Relaxed structures from a DFT study of an adlayer of CH3O on Rh(211)

They can include metastable forms and reference structures, such as a clean host or a free molecule. Learned potentials proposed many of the starting structures, and made any amorphous part.

A slab (CH3ORh72), relaxed in rev-vdW-DF2 with the first 36 atoms held:
77
Lattice="10.4379 0 0 -2.0876 10.227 0 0 0 27.5" pbc="T T F"
Rh 9.394 0.852 6
Rh 7.307 2.557 6
Rh 5.219 4.261 6
Rh 3.131 5.966 6
Rh 1.044 7.67 6
Rh -1.044 9.375 6
Rh 3.479 0 6.778
Rh 1.392 1.704 6.778
Rh -0.696 3.409 6.778
Rh 7.654 5.114 6.778
Rh 5.567 6.818 6.778
Rh 3.479 8.523 6.778
Rh 5.915 0.852 7.556
Rh 3.827 2.557 7.556
Rh 1.74 4.261 7.556
Rh -0.348 5.966 7.556
Rh 8.002 7.67 7.556
Rh 5.915 9.375 7.556
Rh 0 0 8.334
Rh 8.35 1.704 8.334
Rh 6.263 3.409 8.334
Rh 4.175 5.114 8.334
Rh 2.088 6.818 8.334
Rh 0 8.523 8.334
Rh 2.436 0.852 9.112
Rh 0.348 2.557 9.112
Rh 8.698 4.261 9.112
Rh 6.611 5.966 9.112
Rh 4.523 7.67 9.112
Rh 2.436 9.375 9.112
Rh 6.959 0 9.89
Rh 4.871 1.704 9.89
Rh 2.783 3.409 9.89
Rh 0.696 5.114 9.89
Rh -1.392 6.818 9.89
Rh 6.959 8.523 9.89
Rh 9.386 0.833 10.654
Rh 7.297 2.545 10.651
Rh 5.202 4.25 10.654
Rh 3.119 5.951 10.656
Rh 1.032 7.656 10.656
Rh -1.056 9.36 10.656
Rh 1.379 1.68 11.398
Rh 9.724 3.383 11.399
Rh 7.632 5.091 11.399
Rh 5.546 6.8 11.398
Rh 3.46 8.498 11.397
Rh 1.372 10.203 11.397
Rh 5.914 0.852 12.165
Rh 3.845 2.542 12.205
Rh 1.746 4.255 12.179
Rh -0.349 5.965 12.18
Rh 7.995 7.675 12.179
Rh 5.897 9.389 12.205
Rh 0.003 0.001 13.04
Rh 8.354 1.702 13.025
Rh 6.26 3.412 13.025
Rh 4.176 5.117 13.04
Rh 2.086 6.813 13.042
Rh -0.004 8.52 13.042
Rh 2.434 0.841 13.697
Rh 0.341 2.549 13.694
Rh 8.694 4.256 13.697
Rh 6.604 5.958 13.694
Rh 4.513 7.666 13.697
Rh 2.41 9.344 13.685
Rh 2.748 3.365 14.416
Rh 0.666 5.066 14.415
Rh 9.005 6.779 14.415
Rh 6.923 8.479 14.416
Rh 4.841 1.69 14.459
Rh 4.863 10.195 14.459
O 6.11 1.09 15.964
H 7.447 2.712 16.061
C 6.88 2.032 16.721
H 7.581 1.476 17.362
H 6.194 2.621 17.35

A slab (CH3ORh72), relaxed in rev-vdW-DF2 with the first 36 atoms held:
77
Lattice="10.4379 0 0 -2.0876 10.227 0 0 0 27.5" pbc="T T F"
Rh 9.394 0.852 6
Rh 7.307 2.557 6
Rh 5.219 4.261 6
Rh 3.131 5.966 6
Rh 1.044 7.67 6
Rh -1.044 9.375 6
Rh 3.479 0 6.778
Rh 1.392 1.704 6.778
Rh -0.696 3.409 6.778
Rh 7.654 5.114 6.778
Rh 5.567 6.818 6.778
Rh 3.479 8.523 6.778
Rh 5.915 0.852 7.556
Rh 3.827 2.557 7.556
Rh 1.74 4.261 7.556
Rh -0.348 5.966 7.556
Rh 8.002 7.67 7.556
Rh 5.915 9.375 7.556
Rh 0 0 8.334
Rh 8.35 1.704 8.334
Rh 6.263 3.409 8.334
Rh 4.175 5.114 8.334
Rh 2.088 6.818 8.334
Rh 0 8.523 8.334
Rh 2.436 0.852 9.112
Rh 0.348 2.557 9.112
Rh 8.698 4.261 9.112
Rh 6.611 5.966 9.112
Rh 4.523 7.67 9.112
Rh 2.436 9.375 9.112
Rh 6.959 0 9.89
Rh 4.871 1.704 9.89
Rh 2.783 3.409 9.89
Rh 0.696 5.114 9.89
Rh -1.392 6.818 9.89
Rh 6.959 8.523 9.89
Rh 9.386 0.833 10.657
Rh 7.298 2.546 10.652
Rh 5.202 4.249 10.657
Rh 3.12 5.949 10.656
Rh 1.032 7.656 10.657
Rh -1.057 9.36 10.656
Rh 1.379 1.681 11.397
Rh 9.726 3.385 11.399
Rh 7.634 5.093 11.399
Rh 5.547 6.801 11.397
Rh 3.459 8.499 11.394
Rh 1.372 10.203 11.394
Rh 5.915 0.853 12.168
Rh 3.846 2.54 12.209
Rh 1.748 4.254 12.18
Rh -0.348 5.965 12.179
Rh 7.993 7.677 12.18
Rh 5.894 9.39 12.209
Rh 0.004 0.003 13.043
Rh 8.352 1.705 13.026
Rh 6.263 3.411 13.026
Rh 4.178 5.118 13.043
Rh 2.086 6.813 13.042
Rh -0.005 8.52 13.042
Rh 2.43 0.841 13.694
Rh 0.341 2.552 13.695
Rh 8.697 4.259 13.697
Rh 6.608 5.958 13.695
Rh 4.513 7.662 13.694
Rh 2.409 9.342 13.68
Rh 2.752 3.365 14.416
Rh 0.667 5.067 14.415
Rh 9.006 6.78 14.415
Rh 6.921 8.483 14.416
Rh 4.835 1.675 14.463
Rh 4.849 10.186 14.463
O 5.987 0.94 16.009
H 2.645 9.637 16.726
C 5.394 0.214 17.09
H 4.809 0.915 17.706
H 4.111 10.002 17.702

A slab (CH3ORh72), relaxed in rev-vdW-DF2 with the first 36 atoms held:
77
Lattice="10.4379 0 0 -2.0876 10.227 0 0 0 27.5" pbc="T T F"
Rh 9.394 0.852 6
Rh 7.307 2.557 6
Rh 5.219 4.261 6
Rh 3.131 5.966 6
Rh 1.044 7.67 6
Rh -1.044 9.375 6
Rh 3.479 0 6.778
Rh 1.392 1.704 6.778
Rh -0.696 3.409 6.778
Rh 7.654 5.114 6.778
Rh 5.567 6.818 6.778
Rh 3.479 8.523 6.778
Rh 5.915 0.852 7.556
Rh 3.827 2.557 7.556
Rh 1.74 4.261 7.556
Rh -0.348 5.966 7.556
Rh 8.002 7.67 7.556
Rh 5.915 9.375 7.556
Rh 0 0 8.334
Rh 8.35 1.704 8.334
Rh 6.263 3.409 8.334
Rh 4.175 5.114 8.334
Rh 2.088 6.818 8.334
Rh 0 8.523 8.334
Rh 2.436 0.852 9.112
Rh 0.348 2.557 9.112
Rh 8.698 4.261 9.112
Rh 6.611 5.966 9.112
Rh 4.523 7.67 9.112
Rh 2.436 9.375 9.112
Rh 6.959 0 9.89
Rh 4.871 1.704 9.89
Rh 2.783 3.409 9.89
Rh 0.696 5.114 9.89
Rh -1.392 6.818 9.89
Rh 6.959 8.523 9.89
Rh 9.377 0.841 10.654
Rh 7.294 2.542 10.656
Rh 5.207 4.247 10.656
Rh 3.119 5.951 10.656
Rh 1.036 7.652 10.654
Rh -1.054 9.363 10.651
Rh 1.37 1.682 11.399
Rh 9.721 3.391 11.398
Rh 7.635 5.089 11.397
Rh 5.547 6.794 11.397
Rh 3.466 8.498 11.398
Rh 1.374 10.201 11.399
Rh 5.921 0.846 12.179
Rh 3.826 2.556 12.18
Rh 1.732 4.266 12.179
Rh -0.365 5.98 12.205
Rh 8.002 7.669 12.165
Rh 5.933 9.36 12.205
Rh 10.435 0.003 13.025
Rh 8.351 1.708 13.04
Rh 6.261 3.404 13.042
Rh 4.171 5.111 13.042
Rh 2.091 6.819 13.04
Rh 0.004 8.52 13.026
Rh 2.431 0.847 13.697
Rh 0.342 2.549 13.695
Rh 8.688 4.258 13.697
Rh 6.586 5.935 13.684
Rh 4.522 7.659 13.697
Rh 2.429 9.367 13.695
Rh 4.841 1.657 14.415
Rh 2.743 3.37 14.415
Rh 0.66 5.07 14.416
Rh 4.836 10.183 14.416
Rh 9.038 6.786 14.459
Rh 6.929 8.508 14.459
O 8.194 7.904 15.965
H -0.922 9.538 16.074
C -1.477 8.843 16.729
H -0.766 8.285 17.357
H 8.273 9.415 17.371

A slab (CH3ORh72), relaxed in rev-vdW-DF2 with the first 36 atoms held:
77
Lattice="10.4379 0 0 -2.0876 10.227 0 0 0 27.5" pbc="T T F"
Rh 9.394 0.852 6
Rh 7.307 2.557 6
Rh 5.219 4.261 6
Rh 3.131 5.966 6
Rh 1.044 7.67 6
Rh -1.044 9.375 6
Rh 3.479 0 6.778
Rh 1.392 1.704 6.778
Rh -0.696 3.409 6.778
Rh 7.654 5.114 6.778
Rh 5.567 6.818 6.778
Rh 3.479 8.523 6.778
Rh 5.915 0.852 7.556
Rh 3.827 2.557 7.556
Rh 1.74 4.261 7.556
Rh -0.348 5.966 7.556
Rh 8.002 7.67 7.556
Rh 5.915 9.375 7.556
Rh 0 0 8.334
Rh 8.35 1.704 8.334
Rh 6.263 3.409 8.334
Rh 4.175 5.114 8.334
Rh 2.088 6.818 8.334
Rh 0 8.523 8.334
Rh 2.436 0.852 9.112
Rh 0.348 2.557 9.112
Rh 8.698 4.261 9.112
Rh 6.611 5.966 9.112
Rh 4.523 7.67 9.112
Rh 2.436 9.375 9.112
Rh 6.959 0 9.89
Rh 4.871 1.704 9.89
Rh 2.783 3.409 9.89
Rh 0.696 5.114 9.89
Rh -1.392 6.818 9.89
Rh 6.959 8.523 9.89
Rh 9.386 0.833 10.657
Rh 7.298 2.546 10.652
Rh 5.202 4.249 10.657
Rh 3.12 5.949 10.656
Rh 1.032 7.656 10.657
Rh -1.057 9.36 10.656
Rh 1.379 1.681 11.397
Rh 9.726 3.385 11.399
Rh 7.634 5.093 11.399
Rh 5.547 6.801 11.397
Rh 3.459 8.499 11.394
Rh 1.372 10.203 11.394
Rh 5.915 0.853 12.168
Rh 3.847 2.54 12.209
Rh 1.748 4.254 12.18
Rh -0.348 5.965 12.179
Rh 7.993 7.677 12.18
Rh 5.895 9.39 12.209
Rh 0.004 0.003 13.043
Rh 8.353 1.705 13.026
Rh 6.263 3.411 13.026
Rh 4.178 5.118 13.043
Rh 2.086 6.813 13.043
Rh -0.004 8.52 13.043
Rh 2.429 0.841 13.694
Rh 0.341 2.552 13.695
Rh 8.697 4.259 13.697
Rh 6.607 5.958 13.695
Rh 4.514 7.662 13.694
Rh 2.409 9.342 13.68
Rh 2.752 3.365 14.417
Rh 0.667 5.067 14.415
Rh 9.007 6.781 14.415
Rh 6.921 8.483 14.417
Rh 4.835 1.675 14.464
Rh 4.849 10.186 14.463
O 5.987 0.94 16.009
H 2.656 9.629 16.727
C 5.395 0.214 17.091
H 4.8 0.914 17.699
H 4.112 10.014 17.71

A slab (C4H12O4Rh72), relaxed in rev-vdW-DF2 with the first 36 atoms held:
92
Lattice="10.4379 0 0 -2.0876 10.227 0 0 0 27.5" pbc="T T F"
Rh 9.394 0.852 6
Rh 7.307 2.557 6
Rh 5.219 4.261 6
Rh 3.131 5.966 6
Rh 1.044 7.67 6
Rh -1.044 9.375 6
Rh 3.479 0 6.778
Rh 1.392 1.704 6.778
Rh -0.696 3.409 6.778
Rh 7.654 5.114 6.778
Rh 5.567 6.818 6.778
Rh 3.479 8.523 6.778
Rh 5.915 0.852 7.556
Rh 3.827 2.557 7.556
Rh 1.74 4.261 7.556
Rh -0.348 5.966 7.556
Rh 8.002 7.67 7.556
Rh 5.915 9.375 7.556
Rh 0 0 8.334
Rh 8.35 1.704 8.334
Rh 6.263 3.409 8.334
Rh 4.175 5.114 8.334
Rh 2.088 6.818 8.334
Rh 0 8.523 8.334
Rh 2.436 0.852 9.112
Rh 0.348 2.557 9.112
Rh 8.698 4.261 9.112
Rh 6.611 5.966 9.112
Rh 4.523 7.67 9.112
Rh 2.436 9.375 9.112
Rh 6.959 0 9.89
Rh 4.871 1.704 9.89
Rh 2.783 3.409 9.89
Rh 0.696 5.114 9.89
Rh -1.392 6.818 9.89
Rh 6.959 8.523 9.89
Rh 9.385 0.833 10.648
Rh 5.203 4.241 10.643
Rh 1.027 7.657 10.648
Rh 7.291 2.542 10.65
Rh 3.12 5.947 10.65
Rh -1.06 9.354 10.652
Rh 1.378 1.688 11.403
Rh 9.725 3.388 11.405
Rh 7.64 5.095 11.401
Rh 5.551 6.801 11.401
Rh 3.462 8.501 11.405
Rh 1.379 10.211 11.403
Rh 5.931 0.844 12.211
Rh 3.833 2.564 12.223
Rh 1.729 4.275 12.211
Rh -0.335 5.964 12.21
Rh 8.007 7.676 12.232
Rh 5.911 9.388 12.21
Rh 0.013 0.007 13.025
Rh 8.357 1.708 13.017
Rh 6.262 3.419 13.021
Rh 4.185 5.115 13.021
Rh 2.09 6.826 13.017
Rh 0.004 8.537 13.025
Rh 2.436 0.853 13.693
Rh 0.326 2.542 13.693
Rh 8.684 4.235 13.686
Rh 6.604 5.958 13.688
Rh 4.5 7.651 13.686
Rh 2.425 9.351 13.693
Rh 4.822 1.717 14.461
Rh 2.806 3.363 14.461
Rh 0.692 5.119 14.534
Rh 8.987 6.817 14.464
Rh 6.97 8.464 14.464
Rh 4.877 10.224 14.535
O 6.027 1.186 16.008
H 7.26 2.889 16.002
O 2.046 4.44 16.006
H 3.469 5.988 15.998
O -0.335 6.182 16.046
O 6.124 9.429 16.046
C 6.842 2.137 16.695
H 8.762 4.717 16.741
C 2.815 5.429 16.692
H 4.946 7.828 16.735
C -0.899 5.41 17.106
C 5.479 8.72 17.104
H 7.674 1.604 17.186
H 2.126 6.139 17.181
H 6.222 2.642 17.454
H 3.433 4.923 17.452
H -0.098 4.825 17.589
H 4.755 9.391 17.596
H 9.094 6.101 17.84
H 6.247 8.409 17.832

A slab (C4H12O4Rh72), relaxed in rev-vdW-DF2 with the first 36 atoms held:
92
Lattice="10.4379 0 0 -2.0876 10.227 0 0 0 27.5" pbc="T T F"
Rh 9.394 0.852 6
Rh 7.307 2.557 6
Rh 5.219 4.261 6
Rh 3.131 5.966 6
Rh 1.044 7.67 6
Rh -1.044 9.375 6
Rh 3.479 0 6.778
Rh 1.392 1.704 6.778
Rh -0.696 3.409 6.778
Rh 7.654 5.114 6.778
Rh 5.567 6.818 6.778
Rh 3.479 8.523 6.778
Rh 5.915 0.852 7.556
Rh 3.827 2.557 7.556
Rh 1.74 4.261 7.556
Rh -0.348 5.966 7.556
Rh 8.002 7.67 7.556
Rh 5.915 9.375 7.556
Rh 0 0 8.334
Rh 8.35 1.704 8.334
Rh 6.263 3.409 8.334
Rh 4.175 5.114 8.334
Rh 2.088 6.818 8.334
Rh 0 8.523 8.334
Rh 2.436 0.852 9.112
Rh 0.348 2.557 9.112
Rh 8.698 4.261 9.112
Rh 6.611 5.966 9.112
Rh 4.523 7.67 9.112
Rh 2.436 9.375 9.112
Rh 6.959 0 9.89
Rh 4.871 1.704 9.89
Rh 2.783 3.409 9.89
Rh 0.696 5.114 9.89
Rh -1.392 6.818 9.89
Rh 6.959 8.523 9.89
Rh 9.377 0.836 10.649
Rh 7.292 2.538 10.645
Rh 5.206 4.246 10.648
Rh 3.116 5.948 10.645
Rh 1.032 7.651 10.649
Rh -1.058 9.358 10.649
Rh 1.373 1.686 11.404
Rh 9.726 3.394 11.402
Rh 7.635 5.095 11.405
Rh 5.552 6.795 11.405
Rh 3.468 8.504 11.402
Rh 1.378 10.205 11.404
Rh 5.921 0.859 12.223
Rh 3.83 2.56 12.171
Rh 1.745 4.269 12.222
Rh -0.366 5.984 12.209
Rh 5.936 9.361 12.209
Rh 8.004 7.672 12.254
Rh 0.006 0.01 13.014
Rh 8.354 1.713 13.019
Rh 6.266 3.407 13.027
Rh 4.173 5.117 13.027
Rh 2.095 6.823 13.019
Rh 0.009 8.53 13.014
Rh 2.418 0.83 13.688
Rh 0.351 2.55 13.692
Rh 8.674 4.235 13.69
Rh 6.589 5.939 13.69
Rh 4.503 7.641 13.69
Rh 2.429 9.377 13.692
Rh 6.904 0.006 14.444
Rh 0.713 5.061 14.444
Rh 4.873 1.671 14.468
Rh 2.749 3.404 14.467
Rh -1.352 6.796 14.544
Rh 6.929 8.557 14.544
H 9.294 1.212 16.032
O 4.031 2.807 15.969
H 5.351 4.44 16.006
O -0.026 6.107 16.019
H 1.415 7.645 16.032
O 5.989 9.718 16.019
O 8.109 7.801 16.056
H 6.831 6.238 16.647
C 8.882 0.448 16.714
C 4.809 3.764 16.692
C 0.75 7.087 16.714
C 7.476 7.025 17.073
H 0.065 7.798 17.205
H 7.63 10.145 17.203
H 5.536 3.225 17.322
H 4.135 4.357 17.331
H 8.253 0.935 17.476
H 1.356 6.566 17.474
H 8.258 6.554 17.692
H 6.861 7.697 17.695

A slab (C4H12O4Rh72), relaxed in rev-vdW-DF2 with the first 36 atoms held:
92
Lattice="10.4379 0 0 -2.0876 10.227 0 0 0 27.5" pbc="T T F"
Rh 9.394 0.852 6
Rh 7.307 2.557 6
Rh 5.219 4.261 6
Rh 3.131 5.966 6
Rh 1.044 7.67 6
Rh -1.044 9.375 6
Rh 3.479 0 6.778
Rh 1.392 1.704 6.778
Rh -0.696 3.409 6.778
Rh 7.654 5.114 6.778
Rh 5.567 6.818 6.778
Rh 3.479 8.523 6.778
Rh 5.915 0.852 7.556
Rh 3.827 2.557 7.556
Rh 1.74 4.261 7.556
Rh -0.348 5.966 7.556
Rh 8.002 7.67 7.556
Rh 5.915 9.375 7.556
Rh 0 0 8.334
Rh 8.35 1.704 8.334
Rh 6.263 3.409 8.334
Rh 4.175 5.114 8.334
Rh 2.088 6.818 8.334
Rh 0 8.523 8.334
Rh 2.436 0.852 9.112
Rh 0.348 2.557 9.112
Rh 8.698 4.261 9.112
Rh 6.611 5.966 9.112
Rh 4.523 7.67 9.112
Rh 2.436 9.375 9.112
Rh 6.959 0 9.89
Rh 4.871 1.704 9.89
Rh 2.783 3.409 9.89
Rh 0.696 5.114 9.89
Rh -1.392 6.818 9.89
Rh 6.959 8.523 9.89
Rh 9.383 0.833 10.65
Rh 7.29 2.544 10.649
Rh 5.202 4.241 10.648
Rh 3.12 5.947 10.65
Rh 1.028 7.658 10.649
Rh -1.061 9.355 10.648
Rh 1.377 1.688 11.402
Rh 9.725 3.388 11.405
Rh 7.64 5.097 11.402
Rh 5.552 6.802 11.402
Rh 3.462 8.501 11.405
Rh 1.378 10.21 11.402
Rh 5.932 0.848 12.208
Rh 3.834 2.562 12.229
Rh 1.733 4.273 12.213
Rh -0.331 5.961 12.208
Rh 8.009 7.676 12.229
Rh 5.908 9.386 12.212
Rh 0.012 0.005 13.024
Rh 8.353 1.712 13.017
Rh 6.264 3.421 13.024
Rh 4.187 5.119 13.024
Rh 2.091 6.825 13.017
Rh 0.001 8.535 13.024
Rh 2.429 0.852 13.691
Rh 0.326 2.543 13.692
Rh 8.683 4.234 13.685
Rh 6.604 5.966 13.691
Rh 4.501 7.657 13.692
Rh 2.421 9.348 13.685
Rh 6.953 0.008 14.535
Rh 4.816 1.695 14.461
Rh 2.812 3.363 14.463
Rh 0.69 5.122 14.535
Rh 8.991 6.808 14.461
Rh 6.987 8.476 14.463
H 9.719 0.895 16.011
O 2.045 4.445 16.004
H 3.463 6.003 16.011
O 6.22 9.558 16.004
O 5.904 1.039 16.054
O -0.359 6.153 16.054
C 9.069 0.323 16.697
H 8.764 4.624 16.664
C 2.807 5.437 16.696
H 2.502 9.735 16.662
C 5.318 0.229 17.075
C -0.944 5.343 17.076
H 8.371 1.019 17.193
H 2.11 6.139 17.185
H 3.424 4.932 17.458
H 7.605 10.045 17.453
H -0.143 4.786 17.59
H 4.032 9.9 17.591
H 4.806 0.89 17.793
H 8.984 6.005 17.794

A slab (C6H18O6Rh72), relaxed in rev-vdW-DF2 with the first 36 atoms held:
102
Lattice="10.4379 0 0 -2.0876 10.227 0 0 0 27.5" pbc="T T F"
Rh 9.394 0.852 6
Rh 7.307 2.557 6
Rh 5.219 4.261 6
Rh 3.131 5.966 6
Rh 1.044 7.67 6
Rh -1.044 9.375 6
Rh 3.479 0 6.778
Rh 1.392 1.704 6.778
Rh -0.696 3.409 6.778
Rh 7.654 5.114 6.778
Rh 5.567 6.818 6.778
Rh 3.479 8.523 6.778
Rh 5.915 0.852 7.556
Rh 3.827 2.557 7.556
Rh 1.74 4.261 7.556
Rh -0.348 5.966 7.556
Rh 8.002 7.67 7.556
Rh 5.915 9.375 7.556
Rh 0 0 8.334
Rh 8.35 1.704 8.334
Rh 6.263 3.409 8.334
Rh 4.175 5.114 8.334
Rh 2.088 6.818 8.334
Rh 0 8.523 8.334
Rh 2.436 0.852 9.112
Rh 0.348 2.557 9.112
Rh 8.698 4.261 9.112
Rh 6.611 5.966 9.112
Rh 4.523 7.67 9.112
Rh 2.436 9.375 9.112
Rh 6.959 0 9.89
Rh 4.871 1.704 9.89
Rh 2.783 3.409 9.89
Rh 0.696 5.114 9.89
Rh -1.392 6.818 9.89
Rh 6.959 8.523 9.89
Rh 7.291 2.538 10.635
Rh 3.116 5.947 10.635
Rh -1.059 9.356 10.635
Rh 9.377 0.832 10.65
Rh 5.202 4.241 10.65
Rh 1.027 7.65 10.65
Rh 1.38 1.69 11.402
Rh 9.73 3.395 11.402
Rh 7.643 5.099 11.402
Rh 5.555 6.804 11.402
Rh 3.468 8.508 11.402
Rh 1.379 10.213 11.402
Rh 5.92 0.859 12.223
Rh 1.745 4.268 12.223
Rh 8.008 7.677 12.223
Rh 3.833 2.564 12.266
Rh -0.342 5.973 12.266
Rh 5.921 9.382 12.266
Rh 0.014 0.008 13.001
Rh 8.355 1.72 13.001
Rh 6.277 3.417 13.001
Rh 4.18 5.129 13.001
Rh 2.102 6.826 13.002
Rh 0.005 8.538 13.002
Rh 2.415 0.827 13.689
Rh 0.327 2.531 13.672
Rh 8.678 4.236 13.689
Rh 6.59 5.94 13.673
Rh 4.503 7.645 13.689
Rh 2.415 9.349 13.672
Rh 6.934 0.027 14.524
Rh 4.903 1.687 14.524
Rh 2.761 3.437 14.524
Rh 0.727 5.096 14.525
Rh 9.023 6.846 14.525
Rh 6.991 8.506 14.524
H 9.619 1.131 15.787
H 5.447 4.538 15.786
H 1.266 7.941 15.794
O 4.124 2.92 15.957
O -0.057 6.322 15.96
O 6.21 9.738 15.957
O 5.938 0.88 16.11
O 1.765 4.291 16.109
O 8.027 7.703 16.109
C 9.113 0.512 16.552
H 0.465 2.709 16.575
C 4.942 3.919 16.552
H 6.734 6.115 16.576
C 0.759 7.321 16.558
H 2.548 9.525 16.572
C 5.267 0.061 17.058
C 1.098 3.471 17.059
C 7.356 6.887 17.06
H 9.873 0.015 17.179
H 8.469 1.16 17.173
H 5.704 3.419 17.174
H 4.301 4.566 17.176
H 1.521 6.821 17.183
H 0.117 7.967 17.182
H 4.633 0.706 17.691
H 1.859 2.969 17.681
H 0.465 4.117 17.693
H 8.114 6.395 17.694
H 6.712 7.533 17.682
H 3.938 9.784 17.682

A slab (C6H18O6Rh72), relaxed in rev-vdW-DF2 with the first 36 atoms held:
102
Lattice="10.4379 0 0 -2.0876 10.227 0 0 0 27.5" pbc="T T F"
Rh 9.394 0.852 6
Rh 7.307 2.557 6
Rh 5.219 4.261 6
Rh 3.131 5.966 6
Rh 1.044 7.67 6
Rh -1.044 9.375 6
Rh 3.479 0 6.778
Rh 1.392 1.704 6.778
Rh -0.696 3.409 6.778
Rh 7.654 5.114 6.778
Rh 5.567 6.818 6.778
Rh 3.479 8.523 6.778
Rh 5.915 0.852 7.556
Rh 3.827 2.557 7.556
Rh 1.74 4.261 7.556
Rh -0.348 5.966 7.556
Rh 8.002 7.67 7.556
Rh 5.915 9.375 7.556
Rh 0 0 8.334
Rh 8.35 1.704 8.334
Rh 6.263 3.409 8.334
Rh 4.175 5.114 8.334
Rh 2.088 6.818 8.334
Rh 0 8.523 8.334
Rh 2.436 0.852 9.112
Rh 0.348 2.557 9.112
Rh 8.698 4.261 9.112
Rh 6.611 5.966 9.112
Rh 4.523 7.67 9.112
Rh 2.436 9.375 9.112
Rh 6.959 0 9.89
Rh 4.871 1.704 9.89
Rh 2.783 3.409 9.89
Rh 0.696 5.114 9.89
Rh -1.392 6.818 9.89
Rh 6.959 8.523 9.89
Rh 9.378 0.834 10.642
Rh 5.21 4.244 10.639
Rh 3.117 5.959 10.649
Rh 1.035 7.656 10.641
Rh -1.056 9.362 10.646
Rh 7.288 2.535 10.651
Rh 1.358 1.699 11.444
Rh 9.733 3.393 11.396
Rh 7.663 5.082 11.445
Rh 5.551 6.801 11.402
Rh 3.474 8.521 11.395
Rh 1.378 10.212 11.4
Rh 3.837 2.56 12.229
Rh 1.765 4.255 12.207
Rh -0.337 5.977 12.205
Rh 7.985 7.696 12.206
Rh 5.91 9.379 12.246
Rh 5.915 0.853 12.275
Rh 0.006 0.007 13.012
Rh 8.344 1.698 12.989
Rh 6.26 3.417 13.011
Rh 4.187 5.128 12.997
Rh 2.076 6.819 13.032
Rh 0.012 8.522 13.016
Rh 2.413 0.82 13.675
Rh 0.342 2.512 13.716
Rh 8.661 4.255 13.713
Rh 6.587 5.949 13.687
Rh 4.496 7.636 13.685
Rh 2.406 9.336 13.692
Rh -1.375 6.804 14.432
Rh 4.816 1.717 14.536
Rh 2.825 3.445 14.512
Rh 0.674 5.233 14.47
Rh 7.003 8.506 14.539
Rh 4.901 10.212 14.545
O -0.511 3.581 15.353
H 3.379 6.407 15.748
O 2.042 4.803 15.918
O 6.052 1.058 16.02
H 7.308 2.74 16.032
O 8.318 7.791 16.039
H -0.655 9.3 16.021
O 3.803 2.593 16.115
O 6.077 9.506 16.087
H 2.324 1.157 16.524
C 2.937 5.731 16.51
C 6.78 2.061 16.723
C -0.518 3.25 16.739
H 4.789 7.953 16.68
C -1.324 8.764 16.717
H 9.687 2.18 16.86
C 3.104 1.755 17.027
H 3.751 5.176 17.008
C 5.453 8.725 17.103
H 0.477 3.466 17.159
H 2.384 6.337 17.249
H 8.445 9.493 17.208
H 6.067 2.646 17.328
H 9.163 3.862 17.257
H 7.509 1.561 17.381
H 3.826 1.072 17.508
H -0.717 8.245 17.479
H 6.24 8.233 17.7
H 4.858 9.394 17.748
H 2.634 2.393 17.796

A slab (C6H18O6Rh72), relaxed in rev-vdW-DF2 with the first 36 atoms held:
102
Lattice="10.4379 0 0 -2.0876 10.227 0 0 0 27.5" pbc="T T F"
Rh 9.394 0.852 6
Rh 7.307 2.557 6
Rh 5.219 4.261 6
Rh 3.131 5.966 6
Rh 1.044 7.67 6
Rh -1.044 9.375 6
Rh 3.479 0 6.778
Rh 1.392 1.704 6.778
Rh -0.696 3.409 6.778
Rh 7.654 5.114 6.778
Rh 5.567 6.818 6.778
Rh 3.479 8.523 6.778
Rh 5.915 0.852 7.556
Rh 3.827 2.557 7.556
Rh 1.74 4.261 7.556
Rh -0.348 5.966 7.556
Rh 8.002 7.67 7.556
Rh 5.915 9.375 7.556
Rh 0 0 8.334
Rh 8.35 1.704 8.334
Rh 6.263 3.409 8.334
Rh 4.175 5.114 8.334
Rh 2.088 6.818 8.334
Rh 0 8.523 8.334
Rh 2.436 0.852 9.112
Rh 0.348 2.557 9.112
Rh 8.698 4.261 9.112
Rh 6.611 5.966 9.112
Rh 4.523 7.67 9.112
Rh 2.436 9.375 9.112
Rh 6.959 0 9.89
Rh 4.871 1.704 9.89
Rh 2.783 3.409 9.89
Rh 0.696 5.114 9.89
Rh -1.392 6.818 9.89
Rh 6.959 8.523 9.89
Rh 9.379 0.833 10.635
Rh 7.29 2.536 10.65
Rh 5.204 4.242 10.635
Rh 3.115 5.945 10.65
Rh 1.028 7.651 10.635
Rh -1.061 9.354 10.65
Rh 1.379 1.69 11.402
Rh 9.731 3.394 11.402
Rh 7.642 5.099 11.402
Rh 5.556 6.803 11.402
Rh 3.467 8.508 11.402
Rh 1.38 10.212 11.402
Rh 3.833 2.563 12.223
Rh -0.342 5.972 12.223
Rh 5.92 9.381 12.223
Rh 5.921 0.86 12.265
Rh 1.746 4.269 12.265
Rh 8.008 7.678 12.265
Rh 0.005 0.015 13.001
Rh 8.364 1.712 13.001
Rh 6.268 3.424 13.001
Rh 4.189 5.121 13.001
Rh 2.092 6.833 13.001
Rh 0.014 8.53 13.001
Rh 2.414 0.826 13.672
Rh 0.327 2.531 13.689
Rh 8.678 4.236 13.672
Rh 6.59 5.94 13.689
Rh 4.502 7.645 13.672
Rh 2.415 9.349 13.689
Rh 4.848 1.732 14.524
Rh 2.815 3.391 14.524
Rh 0.674 5.141 14.524
Rh -1.36 6.8 14.524
Rh 6.935 8.55 14.524
Rh 4.903 10.211 14.524
H 7.526 2.84 15.788
H 3.362 6.237 15.788
H -0.826 9.651 15.79
O 6.21 1.215 15.958
O 2.036 4.622 15.958
O 8.295 8.028 15.959
O 3.847 2.582 16.109
O -0.322 5.997 16.108
O 5.939 9.405 16.108
H 2.561 0.985 16.564
C 7.025 2.216 16.553
H 8.842 4.393 16.574
C 2.854 5.62 16.553
H 4.633 7.826 16.572
C -1.328 9.028 16.555
C 3.176 1.759 17.053
C -0.99 5.178 17.058
C 5.269 8.586 17.057
H 7.791 1.718 17.173
H 6.384 2.859 17.181
H 3.614 5.119 17.178
H 2.214 6.269 17.176
H -0.563 8.529 17.176
H -1.97 9.672 17.183
H 3.933 1.269 17.69
H 2.525 2.399 17.674
H -0.231 4.702 17.703
H 8.788 5.818 17.67
H 6.027 8.079 17.679
H 4.638 9.233 17.692
